Relaxed surfaces of SrCe2Cu4Ge4 (Immm)

Miller indices refer to the conventional cell with roughly a = 4.2 Å, b = 4.2 Å, c = 24.2 Å. A slab's termination, or an adsorbate's site, needn't be the most stable one. Unless it was free, the lattice is the bulk crystal's, which may come from another functional.

A (118) slab with Ce4Cu2Ge6Sr beyond the crystal's formula (12 Ce, 18 Cu, 22 Ge and 5 Sr atoms, net moment 0.2 μB), relaxed in r2SCAN+rVV10:
57
Lattice="5.9901 0 0 3.0646 16.9875 0 0 0 29.464" pbc="T T F"
Ce 1.445 1.881 8.308
Ge 4.447 2.181 8.776
Ge 4.54 15.766 9.059
Ce 7.515 16.429 10.016
Sr 6.105 10.504 10.298
Ge 1.463 3.91 10.525
Cu 3.071 2.086 10.806
Cu 5.826 2.095 10.811
Ge 1.446 0.267 10.959
Ce 4.458 4.773 11.01
Ge 3.108 11.471 11.092
Cu 7.673 13.33 11.139
Ge 5.939 7.481 11.604
Ce 4.501 14.292 11.902
Cu 1.45 5.707 12.007
Sr 3.013 8.457 12.358
Cu 2.969 0.015 12.845
Cu 5.899 0.006 12.825
Ge 4.44 1.979 12.766
Ge 7.489 15.051 12.775
Cu 4.566 11.275 12.973
Ge 5.99 9.368 13.321
Ce 1.45 2.729 13.41
Ge 2.977 5.496 13.853
Ce 7.519 12.151 13.892
Cu 4.424 3.711 14.339
Sr 5.973 6.427 14.732
Ge 4.54 12.951 14.698
Cu 3.025 14.899 14.721
Cu 5.995 14.942 14.743
Ge 4.48 16.891 14.767
Cu 7.521 9.143 15.125
Ce 4.427 0.703 15.572
Ge 2.978 7.358 15.611
Ge 5.955 3.486 16.143
Ce 4.505 10.126 16.054
Cu 1.389 1.58 16.491
Cu 2.987 12.839 16.619
Cu 6.046 12.848 16.639
Ge 7.506 10.875 16.698
Ge 7.521 14.791 16.689
Sr 2.942 4.397 17.106
Cu 4.505 7.148 17.457
Ce 4.519 15.55 17.562
Ge 6.007 5.373 17.86
Cu 7.337 16.512 18.325
Ge 2.847 1.384 18.372
Ce 1.497 8.081 18.454
Ge 4.51 12.588 18.505
Cu 2.884 10.768 18.658
Cu 6.12 10.759 18.653
Ge 4.493 8.944 18.939
Sr 5.84 2.351 19.166
Ce 7.495 13.413 19.448
Ge 4.48 14.076 20.405
Ge 7.499 10.673 20.688
Ce 4.51 10.973 21.156

A (118) slab (12 Ce, 24 Cu, 24 Ge and 6 Sr atoms), relaxed in r2SCAN+rVV10:
66
Lattice="5.9901 0 0 3.0646 16.9875 0 0 0 29.2304" pbc="T T F"
Ge 2.577 8.049 8.156
Cu 6.6 6.827 8.553
Ce 4.61 10.047 8.865
Sr 2.84 4.376 9.16
Ge 7.582 14.598 9.315
Ge 7.618 10.443 9.36
Cu 2.817 12.559 9.557
Cu 6.29 12.592 9.585
Cu 4.368 7.17 9.77
Ce 4.566 15.437 9.908
Ge 5.77 5.242 10.126
Ge 2.844 1.236 10.478
Cu 7.45 16.413 10.789
Ce 1.465 7.94 11.044
Sr 5.901 2.176 11.219
Ge 4.544 12.547 11.256
Cu 6.14 10.655 11.427
Cu 2.935 10.686 11.483
Ge 4.494 8.735 11.642
Cu 1.372 4.922 11.939
Ge 2.904 3.094 12.219
Ce 7.536 13.436 12.239
Ge 3.073 16.171 12.583
Ce 4.42 5.863 12.932
Cu 4.527 14.29 12.929
Sr 2.969 0.067 13.532
Ge 7.477 10.519 13.471
Cu 2.962 8.549 13.61
Cu 5.973 8.547 13.605
Ge 1.438 6.559 13.711
Cu 4.451 2.861 14.043
Ce 4.48 11.269 14.148
Ge 5.967 1.025 14.38
Ge 5.921 14.022 14.86
Ce 1.417 3.779 15.092
Cu 7.437 12.186 15.197
Ge 4.46 8.489 15.527
Cu 2.935 6.499 15.629
Cu 5.915 6.501 15.633
Sr 2.929 14.98 15.709
Ge 4.411 4.529 15.768
Cu 1.37 0.756 16.311
Ce 7.467 9.185 16.307
Ge 5.889 15.863 16.658
Ce 4.352 1.611 17.001
Ge 2.993 11.953 17.022
Cu 4.525 10.125 17.301
Ge 1.403 6.311 17.597
Cu 2.963 4.361 17.757
Cu 5.747 4.392 17.813
Ge 1.353 2.5 17.983
Sr 5.987 12.871 18.022
Ce 4.433 7.107 18.194
Cu 7.502 15.621 18.451
Ge 3.054 13.812 18.762
Ge 6.118 9.804 19.114
Ce 4.396 16.598 19.332
Cu 1.531 7.876 19.468
Cu 3.081 2.488 19.683
Cu 5.598 2.455 19.655
Ge 4.306 0.45 19.926
Ge 4.27 4.604 19.88
Sr 3.059 10.669 20.08
Ce 1.288 5.001 20.374
Cu 5.291 8.217 20.685
Ge 3.324 6.996 21.083

A (118) slab with Ce2Cu4Ge2Sr3 beyond the crystal's formula (10 Ce, 20 Cu, 18 Ge and 7 Sr atoms, net moment 2.5 μB), relaxed in r2SCAN+rVV10:
55
Lattice="5.9901 0 0 3.0646 16.9875 0 0 0 28.3205" pbc="T T F"
Sr 3.302 16.901 7.822
Ge 3.272 0.73 8.425
Cu 1.738 2.459 8.611
Ce 4.433 3.618 9.431
Ge 7.337 8.262 9.689
Sr 6.165 14.84 9.927
Ge 1.404 4.231 10.072
Cu 2.694 6.283 10.14
Cu 6.108 6.263 10.136
Cu 4.586 0.623 10.43
Ce 4.409 8.853 10.494
Ge 3.145 15.713 10.729
Cu 7.498 9.809 11.42
Ce 1.493 1.468 11.469
Ge 4.42 6.127 11.855
Sr 3.068 12.75 12.019
Cu 2.919 4.181 12.067
Cu 5.97 4.212 12.079
Ge 4.481 2.239 12.196
Cu 4.598 15.492 12.608
Ce 1.429 6.966 12.796
Ge 6.118 13.665 12.896
Ge 3.062 9.776 13.198
Cu 4.467 7.879 13.511
Ce 7.583 16.425 13.559
Ge 1.444 4.107 14.03
Cu 5.965 2.145 14.159
Cu 2.985 2.17 14.161
Sr 6.008 10.651 14.16
Ge 1.516 0.208 14.29
Ce 4.432 4.877 14.762
Cu 7.548 13.424 14.81
Ge 2.963 11.527 15.122
Ge 5.897 7.638 15.424
Ce 4.596 14.337 15.525
Cu 1.427 5.811 15.713
Ge 4.469 2.076 16.125
Cu 2.981 0.103 16.242
Cu 0.042 0.134 16.254
Sr 2.957 8.553 16.301
Ge 7.595 15.176 16.466
Ce 1.468 2.848 16.851
Cu 4.517 11.493 16.9
Ge 2.88 5.589 17.591
Ce 7.606 12.45 17.826
Cu 4.364 3.692 17.89
Ge 1.556 0.084 18.249
Cu 3.331 15.019 18.181
Cu 5.907 15.04 18.184
Sr 5.85 6.462 18.393
Ge 4.678 13.041 18.631
Ce 4.517 0.697 18.89
Cu 1.222 1.856 19.709
Ge 5.678 3.585 19.896
Sr 2.723 4.401 20.499
